Relaxed structures from a DFT study of Nb at the coincidence interface of Mo(110) with N-terminated TiN(111)

They can include metastable forms and reference structures, such as a clean host or a free molecule. Learned potentials proposed many of the starting structures, and made any amorphous part.

A periodic cell (Mo82N52NbTi39), relaxed in r2SCAN with the first 40 atoms held:
174
Lattice="7.2762 2.5725 0 -1.819 12.8626 0 -0.2757 -3.5504 21.373" pbc="T T T"
Ti 0.015 -1.74 17.378
Ti 2.944 -1.738 17.407
Ti 1.447 0.794 17.412
Ti 4.363 0.821 17.388
Ti 2.827 3.326 17.446
Ti 5.783 3.336 17.439
Ti 4.052 11.103 17.44
Ti -0.108 3.313 17.484
Ti 4.223 5.902 17.507
Ti -0.28 8.522 17.497
Ti 1.272 5.947 17.57
Ti 2.655 8.497 17.606
Ti 5.615 8.504 17.551
N -0.018 -0.075 18.58
N 2.939 -0.001 18.638
N 1.364 2.379 18.619
N 4.292 2.438 18.578
N 1.493 -2.5 18.743
N 5.896 0.07 18.739
N 2.763 4.922 18.721
N 5.657 4.893 18.734
N -0.099 4.889 18.769
N 4.308 7.502 18.804
N 2.532 10.395 18.79
N 5.403 10.395 18.83
N 1.118 7.726 18.938
Mo 1.327 3.854 20.045
Mo 0.167 -1.526 20.117
Mo 2.932 -1.48 20.129
Mo 4.039 3.883 20.07
Mo 5.771 6.43 20.092
Mo 2.882 6.502 20.074
Mo -0.609 1.146 20.228
Mo 2.06 1.147 20.243
Mo 4.737 1.131 20.185
Mo -0.511 8.806 20.2
Mo 3.935 11.397 20.162
Mo 0.17 6.25 20.304
Mo 4.79 8.903 20.287
Mo 2.164 9.014 20.381
Mo 1.473 3.443 1.004
Mo 4.187 3.446 1.032
Mo 6.91 3.444 1.044
Mo 6.006 6.038 0.967
Mo 0.538 6.061 1.002
Mo 3.259 6.057 0.965
Mo 2.377 8.622 1.017
Mo 5.087 8.64 1.012
Mo 2.347 0.889 1.077
Mo -0.371 8.595 1.099
Mo -1.28 11.186 1.116
Mo 1.454 11.167 1.124
Mo 4.185 11.162 1.107
Mo 3.274 13.774 1.144
Mo -0.349 4.753 3.248
Mo 2.367 4.758 3.247
Mo 0.52 2.187 3.271
Mo 3.244 2.186 3.287
Mo 5.984 2.184 3.298
Mo 5.078 4.756 3.261
Mo 1.483 7.317 3.274
Mo 4.207 7.324 3.257
Mo 0.551 9.882 3.32
Mo 3.289 9.885 3.304
Mo 6.023 9.883 3.291
Mo -0.382 12.467 3.301
Mo 2.351 12.464 3.321
Mo 5.09 12.459 3.331
Mo 2.352 0.888 5.5
Mo 1.46 3.475 5.481
Mo 4.184 3.476 5.474
Mo 6.909 3.467 5.491
Mo 0.565 6.037 5.49
Mo 3.291 6.04 5.498
Mo 6.015 6.042 5.493
Mo -0.356 8.595 5.517
Mo 2.38 8.603 5.513
Mo 5.112 8.602 5.494
Mo -1.29 11.16 5.516
Mo 1.439 11.167 5.51
Mo 4.18 11.165 5.513
Mo 3.258 13.742 5.505
Mo 1.391 -0.43 7.719
Mo 0.579 2.204 7.73
Mo 3.258 2.17 7.699
Mo 5.949 2.156 7.696
Mo -0.283 4.794 7.708
Mo 2.444 4.795 7.712
Mo 5.159 4.79 7.729
Mo -1.225 7.31 7.747
Mo 1.516 7.33 7.74
Mo 4.262 7.343 7.728
Mo 3.281 9.858 7.74
Mo 2.295 12.42 7.735
Mo 5.044 12.433 7.744
Mo 0.519 9.857 7.766
Mo 4.549 0.789 10.043
Mo 2.663 8.42 10.041
Mo 5.569 8.421 10.043
Mo -0.198 8.461 10.039
Mo -1.576 11.099 10.013
Mo 1.276 11.057 10.018
Nb 4.166 11.05 10.044
Mo 1.58 0.752 10.063
Mo -0.162 3.314 10.062
Mo 2.821 3.304 10.057
Mo 5.836 3.305 10.069
Mo 1.22 5.866 10.055
Mo 4.159 5.872 10.064
N 3.036 -0.059 11.292
N 0.06 -0.033 11.294
N 1.356 2.536 11.315
N 4.34 2.547 11.303
N 2.721 5.071 11.346
N 5.671 5.091 11.334
N -0.205 10.194 11.318
N 2.693 10.174 11.338
N 5.609 10.168 11.35
N 4.165 12.794 11.304
N -0.215 5.056 11.352
N 1.23 7.593 11.355
N 4.137 7.606 11.351
Ti 1.513 -0.921 12.523
Ti 5.845 1.645 12.503
Ti 2.887 1.682 12.534
Ti 2.628 11.928 12.546
Ti -0.069 1.678 12.561
Ti 1.312 4.232 12.591
Ti 4.259 4.244 12.58
Ti -0.214 6.778 12.605
Ti 2.72 6.777 12.619
Ti 5.65 6.783 12.609
Ti -1.709 9.337 12.573
Ti 1.233 9.346 12.582
Ti 4.149 9.339 12.6
N 0.061 -1.792 13.735
N 1.452 0.784 13.722
N 4.396 0.787 13.72
N 5.775 3.357 13.735
N -0.124 3.363 13.787
N 2.822 3.361 13.762
N 1.27 5.93 13.815
N 4.207 5.932 13.807
N -0.237 8.482 13.798
N 2.686 8.485 13.814
N 5.615 8.494 13.818
N 1.174 11.06 13.756
N 4.107 11.055 13.778
Ti 0.004 -0.076 14.978
Ti 2.948 -0.087 14.982
Ti 5.878 -0.089 15.001
Ti 1.376 2.48 14.984
Ti 4.334 2.494 14.98
Ti 2.764 5.047 15.036
Ti 5.707 5.057 15.009
Ti -0.284 10.197 15.022
Ti -0.173 5.049 15.068
Ti 1.234 7.626 15.1
Ti 4.162 7.629 15.091
Ti 2.653 10.195 15.051
Ti 5.585 10.2 15.077
N 1.482 -0.925 16.183
N 4.418 -0.925 16.214
N -0.068 1.632 16.21
N 2.879 1.639 16.182
N 5.821 1.646 16.175
N 4.268 4.202 16.24
N -1.741 9.357 16.249
N 1.317 4.205 16.284
N -0.212 6.769 16.34
N 2.72 6.771 16.342
N 5.659 6.771 16.309
N 1.203 9.348 16.301
N 4.122 9.34 16.338

A periodic cell (Mo82N52NbTi39), relaxed in r2SCAN with the first 40 atoms held:
174
Lattice="7.2762 2.5725 0 -1.819 12.8626 0 -0.2757 -3.5504 21.373" pbc="T T T"
Ti 0.015 -1.74 17.378
Ti 2.944 -1.738 17.407
Ti 1.447 0.794 17.412
Ti 4.363 0.821 17.388
Ti 2.827 3.326 17.446
Ti 5.783 3.336 17.439
Ti 4.052 11.103 17.44
Ti -0.108 3.313 17.484
Ti 4.223 5.902 17.507
Ti -0.28 8.522 17.497
Ti 1.272 5.947 17.57
Ti 2.655 8.497 17.606
Ti 5.615 8.504 17.551
N -0.018 -0.075 18.58
N 2.939 -0.001 18.638
N 1.364 2.379 18.619
N 4.292 2.438 18.578
N 1.493 -2.5 18.743
N 5.896 0.07 18.739
N 2.763 4.922 18.721
N 5.657 4.893 18.734
N -0.099 4.889 18.769
N 4.308 7.502 18.804
N 2.532 10.395 18.79
N 5.403 10.395 18.83
N 1.118 7.726 18.938
Mo 1.327 3.854 20.045
Mo 0.167 -1.526 20.117
Mo 2.932 -1.48 20.129
Mo 4.039 3.883 20.07
Mo 5.771 6.43 20.092
Mo 2.882 6.502 20.074
Mo -0.609 1.146 20.228
Mo 2.06 1.147 20.243
Mo 4.737 1.131 20.185
Mo -0.511 8.806 20.2
Mo 3.935 11.397 20.162
Mo 0.17 6.25 20.304
Mo 4.79 8.903 20.287
Mo 2.164 9.014 20.381
Mo 1.471 3.443 1.005
Mo 4.184 3.446 1.031
Mo 6.908 3.443 1.044
Mo 6.003 6.037 0.965
Mo 0.535 6.06 1.002
Mo 3.257 6.059 0.966
Mo 2.374 8.622 1.016
Mo 5.084 8.642 1.012
Mo 2.344 0.89 1.075
Mo -0.374 8.595 1.099
Mo -1.284 11.187 1.116
Mo 1.451 11.167 1.125
Mo 4.182 11.162 1.106
Mo 3.271 13.773 1.145
Mo -0.355 4.755 3.249
Mo 2.362 4.757 3.246
Mo 0.516 2.186 3.271
Mo 3.239 2.185 3.288
Mo 5.977 2.186 3.296
Mo 5.074 4.756 3.26
Mo 1.479 7.318 3.275
Mo 4.202 7.323 3.253
Mo 0.547 9.883 3.318
Mo 3.282 9.885 3.307
Mo 6.017 9.884 3.292
Mo -0.387 12.465 3.305
Mo 2.345 12.466 3.318
Mo 5.085 12.459 3.331
Mo 2.346 0.887 5.504
Mo 1.453 3.474 5.481
Mo 4.178 3.475 5.475
Mo 6.901 3.467 5.49
Mo 0.559 6.033 5.489
Mo 3.288 6.04 5.493
Mo 6.009 6.042 5.493
Mo -0.366 8.598 5.513
Mo 2.373 8.597 5.503
Mo 5.105 8.609 5.503
Mo -1.299 11.166 5.507
Mo 1.432 11.161 5.524
Mo 4.168 11.169 5.516
Mo 3.251 13.738 5.504
Mo 1.372 -0.431 7.724
Mo 5.941 2.149 7.696
Mo 0.567 2.201 7.728
Mo 3.251 2.171 7.698
Mo -0.29 4.788 7.712
Mo 2.437 4.797 7.71
Mo 5.148 4.787 7.73
Mo -1.241 7.304 7.732
Mo 1.517 7.331 7.726
Mo 4.249 7.348 7.724
Mo 0.523 9.867 7.748
Mo 2.289 12.428 7.746
Mo 3.28 9.868 7.764
Mo 5.034 12.422 7.753
Mo 4.568 0.783 10.04
Mo 5.563 8.414 10.043
Mo 2.684 8.451 10.044
Mo 4.162 11.043 10.025
Mo -1.611 11.077 10.018
Mo 1.317 11.084 10.018
Mo 1.583 0.761 10.067
Mo -0.159 3.31 10.062
Mo 2.823 3.303 10.058
Mo 5.845 3.3 10.063
Mo 1.223 5.85 10.056
Mo 4.17 5.874 10.065
Nb -0.23 8.467 10.053
N 3.042 -0.051 11.293
N 0.067 -0.037 11.293
N 1.358 2.538 11.318
N 4.345 2.543 11.297
N 2.728 5.069 11.345
N 5.675 5.088 11.334
N -0.198 10.209 11.323
N 2.698 10.179 11.331
N 4.159 12.786 11.3
N -0.219 5.052 11.35
N 1.233 7.597 11.36
N 4.139 7.607 11.358
N 5.593 10.166 11.351
Ti 1.519 -0.934 12.509
Ti 2.89 1.677 12.534
Ti 5.846 1.664 12.519
Ti 2.634 11.924 12.539
Ti -0.064 1.68 12.56
Ti 1.313 4.228 12.592
Ti 4.258 4.244 12.577
Ti -0.204 6.769 12.613
Ti 2.709 6.788 12.603
Ti 5.649 6.784 12.611
Ti -1.717 9.346 12.576
Ti 1.221 9.335 12.596
Ti 4.157 9.346 12.597
N 0.063 -1.79 13.734
N 1.454 0.785 13.721
N 4.397 0.785 13.72
N 5.775 3.359 13.736
N -0.123 3.363 13.789
N 2.823 3.36 13.761
N 1.271 5.929 13.815
N 4.207 5.933 13.806
N -0.239 8.482 13.8
N 2.687 8.484 13.814
N 5.613 8.494 13.818
N 1.177 11.063 13.755
N 4.105 11.054 13.779
Ti 0.005 -0.078 14.975
Ti 2.948 -0.084 14.984
Ti 5.877 -0.091 15
Ti 1.378 2.483 14.987
Ti 4.333 2.494 14.981
Ti 2.764 5.05 15.033
Ti 5.712 5.048 15.009
Ti -0.283 10.201 15.024
Ti -0.176 5.049 15.069
Ti 1.235 7.626 15.103
Ti 4.162 7.629 15.092
Ti 2.653 10.195 15.05
Ti 5.588 10.202 15.074
N 1.483 -0.924 16.184
N 4.418 -0.925 16.214
N -0.065 1.631 16.211
N 2.88 1.64 16.182
N 5.821 1.646 16.175
N 4.268 4.202 16.24
N -1.741 9.358 16.249
N 1.317 4.207 16.285
N -0.212 6.769 16.341
N 2.72 6.771 16.343
N 5.659 6.769 16.307
N 1.203 9.348 16.301
N 4.123 9.341 16.337

A periodic cell (Mo82N52NbTi39), relaxed in r2SCAN with the first 40 atoms held:
174
Lattice="7.2762 2.5725 0 -1.819 12.8626 0 -0.2757 -3.5504 21.373" pbc="T T T"
Ti 0.015 -1.74 17.378
Ti 2.944 -1.738 17.407
Ti 1.447 0.794 17.412
Ti 4.363 0.821 17.388
Ti 2.827 3.326 17.446
Ti 5.783 3.336 17.439
Ti 4.052 11.103 17.44
Ti -0.108 3.313 17.484
Ti 4.223 5.902 17.507
Ti -0.28 8.522 17.497
Ti 1.272 5.947 17.57
Ti 2.655 8.497 17.606
Ti 5.615 8.504 17.551
N -0.018 -0.075 18.58
N 2.939 -0.001 18.638
N 1.364 2.379 18.619
N 4.292 2.438 18.578
N 1.493 -2.5 18.743
N 5.896 0.07 18.739
N 2.763 4.922 18.721
N 5.657 4.893 18.734
N -0.099 4.889 18.769
N 4.308 7.502 18.804
N 2.532 10.395 18.79
N 5.403 10.395 18.83
N 1.118 7.726 18.938
Mo 1.327 3.854 20.045
Mo 0.167 -1.526 20.117
Mo 2.932 -1.48 20.129
Mo 4.039 3.883 20.07
Mo 5.771 6.43 20.092
Mo 2.882 6.502 20.074
Mo -0.609 1.146 20.228
Mo 2.06 1.147 20.243
Mo 4.737 1.131 20.185
Mo -0.511 8.806 20.2
Mo 3.935 11.397 20.162
Mo 0.17 6.25 20.304
Mo 4.79 8.903 20.287
Mo 2.164 9.014 20.381
Mo 1.468 3.443 1.005
Mo 4.183 3.448 1.036
Mo 6.907 3.445 1.045
Mo 6 6.039 0.966
Mo 0.533 6.06 1.004
Mo 3.255 6.06 0.964
Mo 2.372 8.622 1.017
Mo 5.082 8.643 1.011
Mo 2.344 0.89 1.076
Mo -0.376 8.595 1.099
Mo -1.285 11.188 1.118
Mo 1.45 11.167 1.124
Mo 4.18 11.163 1.108
Mo 3.271 13.774 1.143
Mo -0.363 4.757 3.245
Mo 0.512 2.187 3.268
Mo 3.24 2.183 3.285
Mo 5.978 2.186 3.301
Mo 2.353 4.756 3.252
Mo 5.065 4.76 3.258
Mo 1.473 7.319 3.277
Mo 4.196 7.324 3.255
Mo 0.543 9.882 3.318
Mo 3.279 9.885 3.304
Mo 6.013 9.884 3.293
Mo -0.387 12.464 3.301
Mo 2.344 12.464 3.32
Mo 5.082 12.459 3.33
Mo 2.346 0.888 5.505
Mo 1.456 3.486 5.467
Mo 4.176 3.478 5.473
Mo 6.89 3.461 5.477
Mo 0.546 6.04 5.495
Mo 3.276 6.047 5.496
Mo 6.003 6.047 5.493
Mo -0.373 8.599 5.52
Mo 2.362 8.602 5.508
Mo 5.091 8.609 5.497
Mo -1.296 11.161 5.507
Mo 1.434 11.162 5.513
Mo 4.166 11.166 5.521
Mo 3.252 13.734 5.505
Mo 1.388 -0.459 7.722
Mo 5.944 2.145 7.695
Nb 0.569 2.199 7.746
Mo 3.285 2.169 7.701
Mo -0.312 4.816 7.715
Mo 2.429 4.806 7.712
Mo 5.107 4.793 7.733
Mo 1.503 7.341 7.745
Mo 4.24 7.359 7.728
Mo -1.246 7.315 7.759
Mo 0.506 9.859 7.77
Mo 3.271 9.871 7.766
Mo 2.283 12.419 7.751
Mo 5.023 12.423 7.765
Mo 4.568 0.782 10.049
Mo 2.677 8.444 10.047
Mo -0.211 8.453 10.044
Mo 1.299 11.049 10.025
Mo 4.183 11.034 10.033
Mo -1.597 11.066 10.023
Mo 1.593 0.748 10.076
Mo -0.156 3.342 10.104
Mo 2.816 3.303 10.055
Mo 5.837 3.295 10.065
Mo 1.227 5.872 10.062
Mo 4.17 5.878 10.072
Mo 5.571 8.441 10.053
N 3.049 -0.067 11.293
N 0.065 -0.04 11.288
N 1.362 2.533 11.329
N 4.338 2.544 11.3
N 2.727 5.073 11.347
N 5.673 5.084 11.336
N -0.197 10.195 11.315
N 2.706 10.178 11.329
N 5.606 10.172 11.342
N 4.167 12.778 11.296
N -0.215 5.079 11.36
N 1.231 7.603 11.351
N 4.139 7.616 11.356
Ti 1.519 -0.923 12.519
Ti 2.896 1.675 12.534
Ti 5.851 1.656 12.513
Ti 2.642 11.922 12.534
Ti -0.066 1.675 12.557
Ti 1.318 4.231 12.596
Ti 4.259 4.243 12.578
Ti -0.201 6.771 12.622
Ti 2.722 6.781 12.615
Ti 5.65 6.784 12.609
Ti -1.702 9.339 12.565
Ti 1.227 9.34 12.592
Ti 4.151 9.34 12.606
N 0.065 -1.794 13.732
N 1.454 0.782 13.721
N 4.399 0.783 13.719
N 5.777 3.355 13.735
N -0.122 3.362 13.787
N 2.824 3.359 13.762
N 1.273 5.93 13.818
N 4.208 5.933 13.806
N -0.235 8.484 13.798
N 2.689 8.486 13.815
N 5.615 8.494 13.82
N 1.18 11.062 13.753
N 4.111 11.056 13.776
Ti 0.005 -0.079 14.977
Ti 2.949 -0.088 14.983
Ti 5.877 -0.091 14.998
Ti 1.379 2.478 14.986
Ti 4.336 2.493 14.983
Ti 2.763 5.052 15.036
Ti 5.71 5.052 15.007
Ti -0.284 10.198 15.023
Ti -0.174 5.05 15.071
Ti 1.238 7.628 15.1
Ti 4.165 7.631 15.093
Ti 2.654 10.195 15.052
Ti 5.589 10.203 15.075
N 1.483 -0.925 16.184
N 4.419 -0.925 16.214
N -0.067 1.631 16.21
N 2.88 1.639 16.182
N 5.822 1.645 16.175
N 4.268 4.202 16.24
N -1.74 9.358 16.249
N 1.318 4.205 16.284
N -0.21 6.77 16.341
N 2.721 6.772 16.343
N 5.66 6.77 16.308
N 1.203 9.348 16.302
N 4.124 9.342 16.337

A periodic cell (Mo82N52NbTi39), relaxed in r2SCAN with the first 40 atoms held:
174
Lattice="7.2762 2.5725 0 -1.819 12.8626 0 -0.2757 -3.5504 21.373" pbc="T T T"
Ti 0.015 -1.74 17.378
Ti 2.944 -1.738 17.407
Ti 1.447 0.794 17.412
Ti 4.363 0.821 17.388
Ti 2.827 3.326 17.446
Ti 5.783 3.336 17.439
Ti 4.052 11.103 17.44
Ti -0.108 3.313 17.484
Ti 4.223 5.902 17.507
Ti -0.28 8.522 17.497
Ti 1.272 5.947 17.57
Ti 2.655 8.497 17.606
Ti 5.615 8.504 17.551
N -0.018 -0.075 18.58
N 2.939 -0.001 18.638
N 1.364 2.379 18.619
N 4.292 2.438 18.578
N 1.493 -2.5 18.743
N 5.896 0.07 18.739
N 2.763 4.922 18.721
N 5.657 4.893 18.734
N -0.099 4.889 18.769
N 4.308 7.502 18.804
N 2.532 10.395 18.79
N 5.403 10.395 18.83
N 1.118 7.726 18.938
Mo 1.327 3.854 20.045
Mo 0.167 -1.526 20.117
Mo 2.932 -1.48 20.129
Mo 4.039 3.883 20.07
Mo 5.771 6.43 20.092
Mo 2.882 6.502 20.074
Mo -0.609 1.146 20.228
Mo 2.06 1.147 20.243
Mo 4.737 1.131 20.185
Mo -0.511 8.806 20.2
Mo 3.935 11.397 20.162
Mo 0.17 6.25 20.304
Mo 4.79 8.903 20.287
Mo 2.164 9.014 20.381
Mo 1.462 3.443 1.004
Mo 4.177 3.447 1.031
Mo 6.899 3.444 1.043
Mo 5.995 6.038 0.964
Mo 0.526 6.062 1.002
Mo 3.248 6.059 0.966
Mo 2.365 8.623 1.017
Mo 5.074 8.641 1.012
Mo 2.337 0.889 1.075
Mo -0.384 8.596 1.101
Mo -1.291 11.188 1.116
Mo 1.442 11.167 1.124
Mo 4.173 11.163 1.108
Mo 3.264 13.774 1.145
Mo -0.373 4.754 3.246
Mo 2.343 4.757 3.245
Mo 0.499 2.184 3.27
Mo 3.222 2.182 3.285
Mo 5.961 2.183 3.295
Mo 5.056 4.756 3.262
Mo 1.461 7.318 3.276
Mo 4.186 7.324 3.253
Mo 0.53 9.882 3.319
Mo 3.267 9.884 3.305
Mo 6.001 9.884 3.292
Mo -0.407 12.462 3.303
Mo 2.33 12.462 3.321
Mo 5.07 12.456 3.332
Mo 2.323 0.882 5.498
Mo 1.421 3.474 5.469
Mo 4.157 3.472 5.468
Mo 6.876 3.462 5.497
Mo 0.528 6.037 5.49
Mo 3.257 6.038 5.495
Mo 5.984 6.041 5.491
Mo -0.389 8.597 5.521
Mo 2.346 8.6 5.506
Mo 5.079 8.604 5.497
Mo -1.322 11.162 5.511
Mo 1.413 11.162 5.515
Mo 4.149 11.164 5.522
Mo 3.236 13.734 5.502
Mo 3.2 2.127 7.645
Mo 1.343 -0.446 7.727
Mo 5.898 2.147 7.712
Mo 0.536 2.195 7.726
Mo -0.319 4.789 7.712
Mo 2.412 4.808 7.682
Mo 5.102 4.778 7.734
Mo 1.487 7.338 7.74
Mo 4.227 7.358 7.72
Mo 2.259 12.413 7.747
Mo -1.259 7.314 7.758
Mo 0.49 9.858 7.768
Mo 3.258 9.868 7.765
Mo 5.005 12.424 7.766
Mo 4.584 0.767 10.026
Nb 2.856 3.342 10.049
Mo 2.676 8.447 10.047
Mo 5.577 8.438 10.047
Mo -0.213 8.454 10.041
Mo 4.179 11.033 10.033
Mo -1.588 11.074 10.025
Mo 1.3 11.053 10.022
Mo 1.59 0.729 10.053
Mo -0.155 3.315 10.064
Mo 5.892 3.32 10.083
Mo 1.214 5.893 10.055
Mo 4.193 5.896 10.064
N 0.084 -0.054 11.307
N 3.057 -0.062 11.285
N 1.381 2.532 11.319
N 4.368 2.536 11.302
N 5.686 5.101 11.343
N -0.193 10.193 11.317
N 2.705 10.18 11.33
N 5.606 10.172 11.34
N 4.175 12.78 11.301
N -0.214 5.065 11.351
N 2.739 5.088 11.351
N 1.233 7.611 11.353
N 4.144 7.626 11.359
Ti 1.531 -0.928 12.528
Ti -0.04 1.682 12.546
Ti 2.908 1.671 12.538
Ti 5.85 1.663 12.506
Ti 2.65 11.921 12.537
Ti 1.327 4.229 12.581
Ti 4.28 4.24 12.59
Ti -0.197 6.771 12.616
Ti 2.73 6.77 12.606
Ti 5.658 6.793 12.614
Ti -1.698 9.34 12.566
Ti 1.232 9.338 12.597
Ti 4.153 9.343 12.609
N 0.073 -1.796 13.735
N 1.462 0.783 13.723
N 4.408 0.783 13.721
N 5.787 3.355 13.737
N -0.115 3.364 13.785
N 2.832 3.36 13.761
N 1.276 5.929 13.813
N 4.213 5.936 13.807
N -0.231 8.484 13.799
N 2.693 8.485 13.815
N 5.621 8.497 13.82
N 1.185 11.061 13.756
N 4.115 11.057 13.778
Ti 0.008 -0.078 14.974
Ti 2.952 -0.086 14.982
Ti 5.882 -0.091 14.999
Ti 1.385 2.48 14.985
Ti 4.338 2.492 14.986
Ti 2.767 5.052 15.032
Ti 5.713 5.051 15.006
Ti -0.278 10.196 15.028
Ti -0.17 5.052 15.071
Ti 1.241 7.628 15.099
Ti 4.168 7.631 15.093
Ti 2.655 10.199 15.051
Ti 5.591 10.202 15.071
N 1.485 -0.925 16.183
N 4.421 -0.924 16.216
N -0.063 1.632 16.209
N 2.881 1.639 16.183
N 5.824 1.646 16.176
N 4.27 4.202 16.239
N -1.738 9.358 16.25
N 1.32 4.205 16.283
N -0.209 6.771 16.34
N 2.723 6.772 16.343
N 5.662 6.77 16.307
N 1.207 9.348 16.303
N 4.125 9.343 16.337

A slab (Mo83N52NbTi39), relaxed in r2SCAN with the first 40 atoms held:
175
Lattice="7.2762 2.5725 0 -1.819 12.8626 0 0 0 32.88" pbc="T T F"
Ti 1.447 0.794 12.41
Ti 2.827 3.326 12.444
Ti 5.783 3.336 12.438
Ti 1.125 11.125 12.406
Ti 4.052 11.103 12.439
Ti 2.544 13.684 12.387
Ti 5.472 13.695 12.376
Ti -0.108 3.313 12.483
Ti 4.223 5.902 12.506
Ti -0.28 8.522 12.495
Ti 5.615 8.504 12.55
Ti 1.272 5.947 12.568
Ti 2.655 8.497 12.605
N 1.364 2.379 13.618
N 4.292 2.438 13.577
N 1.12 12.862 13.637
N 5.439 15.36 13.578
N 2.763 4.922 13.72
N 5.657 4.893 13.733
N -0.326 10.363 13.742
N 4.077 12.933 13.737
N -0.099 4.889 13.768
N 4.308 7.502 13.803
N 2.532 10.395 13.789
N 5.403 10.395 13.829
N 1.118 7.726 13.937
Mo 1.327 3.854 15.044
Mo 4.039 3.883 15.068
Mo 5.771 6.43 15.09
Mo 2.882 6.502 15.072
Mo 1.113 11.383 15.127
Mo 5.624 13.909 15.115
Mo 2.06 1.147 15.241
Mo 6.667 3.719 15.226
Mo -0.511 8.806 15.199
Mo 3.935 11.397 15.161
Mo 2.918 13.994 15.183
Mo 0.17 6.25 15.302
Mo 4.79 8.903 15.285
Mo 2.164 9.014 15.379
Nb 5.625 8.506 5.469
N -0.258 5.145 6.43
N 4.256 7.691 6.444
N 5.598 10.094 6.443
N 1.364 2.545 6.509
N 4.311 2.511 6.489
N -0.31 10.169 6.521
N 1.1 12.774 6.489
N 4.058 12.753 6.511
N 5.432 15.362 6.484
N 2.753 5.113 6.551
N 5.707 5.136 6.582
N 1.235 7.607 6.634
N 2.683 10.168 6.597
Ti -0.084 1.607 7.316
Ti 2.844 1.619 7.29
Ti 4.238 4.18 7.331
Ti -0.383 11.916 7.295
Ti 2.55 11.936 7.329
Ti 3.959 14.489 7.294
Ti 1.341 4.177 7.384
Ti 2.713 6.76 7.442
Ti 1.153 9.367 7.382
Ti 5.492 11.959 7.384
Ti 5.669 6.66 7.632
Ti 4.012 9.415 7.645
Ti -0.111 6.836 7.69
N 1.422 0.794 8.767
N -0.108 3.387 8.832
N 2.815 3.383 8.788
N 5.763 3.365 8.789
N 1.157 11.05 8.82
N 4.112 11.052 8.838
N 2.548 13.636 8.767
N 5.495 13.621 8.77
N 1.292 5.934 8.856
N 4.213 5.953 8.858
N -0.245 8.488 8.855
N 2.71 8.485 8.892
N 5.634 8.5 8.925
Ti 1.356 2.48 9.963
Ti 4.311 2.483 9.959
Ti 5.709 5.031 10.025
Ti 2.774 5.084 10.027
Ti -0.3 10.19 10.005
Ti 1.095 12.777 9.964
Ti 4.024 12.758 9.977
Ti 5.435 15.333 9.954
Ti -0.165 5.083 10.134
Ti 1.282 7.655 10.134
Ti 2.633 10.213 10.068
Ti 5.599 10.189 10.134
Ti 4.205 7.659 10.158
N -0.063 1.619 11.201
N 2.867 1.639 11.167
N 4.266 4.195 11.233
N -0.348 11.931 11.172
N 2.58 11.945 11.216
N 3.986 14.502 11.162
N 1.338 4.2 11.277
N 5.68 6.763 11.317
N 1.191 9.368 11.317
N 5.525 11.943 11.251
N -0.194 6.789 11.355
N 2.737 6.775 11.354
N 4.113 9.36 11.353
Mo 2.983 2.507 17.337
Mo 5.729 2.49 17.34
Mo 0.26 2.513 17.374
Mo 2.1 5.076 17.388
Mo 4.809 5.093 17.384
Mo -0.622 12.757 17.375
Mo 2.095 12.764 17.408
Mo 4.817 12.763 17.418
Mo -0.645 5.05 17.469
Mo 1.177 7.623 17.496
Mo 3.909 7.62 17.484
Mo 0.256 10.208 17.455
Mo 3.002 10.23 17.521
Mo 5.72 10.217 17.494
Mo 2.086 1.209 19.627
Mo 1.204 3.774 19.638
Mo 3.926 3.777 19.626
Mo 6.645 3.78 19.619
Mo 2.98 14.073 19.646
Mo 0.278 6.34 19.683
Mo 3.011 6.343 19.664
Mo 5.743 6.339 19.656
Mo -0.656 8.919 19.679
Mo 2.082 8.924 19.695
Mo 4.82 8.914 19.698
Mo -1.577 11.505 19.653
Mo 1.148 11.502 19.663
Mo 3.885 11.506 19.68
Mo 0.264 2.488 21.862
Mo 2.987 2.493 21.877
Mo 5.713 2.487 21.883
Mo -0.633 5.06 21.891
Mo 2.097 5.051 21.888
Mo 4.818 5.06 21.866
Mo 1.185 7.633 21.896
Mo 3.914 7.633 21.898
Mo 0.271 10.222 21.884
Mo 2.999 10.213 21.889
Mo 5.727 10.221 21.902
Mo -0.649 12.792 21.866
Mo 2.089 12.809 21.882
Mo 4.819 12.795 21.887
Mo 2.109 1.192 24.103
Mo 1.197 3.783 24.111
Mo 3.943 3.768 24.127
Mo 6.645 3.795 24.051
Mo 0.274 6.351 24.139
Mo 3.008 6.351 24.14
Mo 5.75 6.351 24.15
Mo -0.656 8.922 24.116
Mo 4.813 8.921 24.144
Mo -1.573 11.53 24.122
Mo 1.164 11.491 24.062
Mo 3.871 11.516 24.134
Mo 2.997 14.074 24.147
Mo 2.071 8.925 24.156
Mo 0.363 2.439 26.23
Mo 3.071 2.578 26.189
Mo 2.118 5.069 26.235
Mo 4.883 5.058 26.212
Mo 2.934 10.222 26.215
Mo 5.7 10.206 26.236
Mo 0.173 10.26 26.236
Mo 4.747 12.688 26.201
Mo -0.627 5.055 26.26
Mo 1.176 7.648 26.259
Mo 3.914 7.637 26.258
Mo 0.6 12.76 26.402
Mo 5.366 15.383 26.407
